Relaxed surfaces of CeNTe2Sb (R-3m)

Miller indices refer to the conventional cell with roughly a = 4.1 Å, c = 54.0 Å. A slab's termination, or an adsorbate's site, needn't be the most stable one. Unless it was free, the lattice is the bulk crystal's, which may come from another functional.

A (0001) slab (2 Ce, 2 N, 2 Sb and 4 Te atoms), relaxed in r2SCAN:
10
Lattice="4.1104 0 0 -2.0552 3.5597 0 0 0 30.561" pbc="T T F"
Te 0 0 7.802
Sb 2.055 1.187 9.563
Te 0 2.373 11.62
Ce 0 0 13.93
N 2.055 1.187 14.438
N 0 0 16.123
Ce 2.055 1.187 16.631
Te 0 2.373 18.941
Sb 0 0 20.998
Te 2.055 1.187 22.759
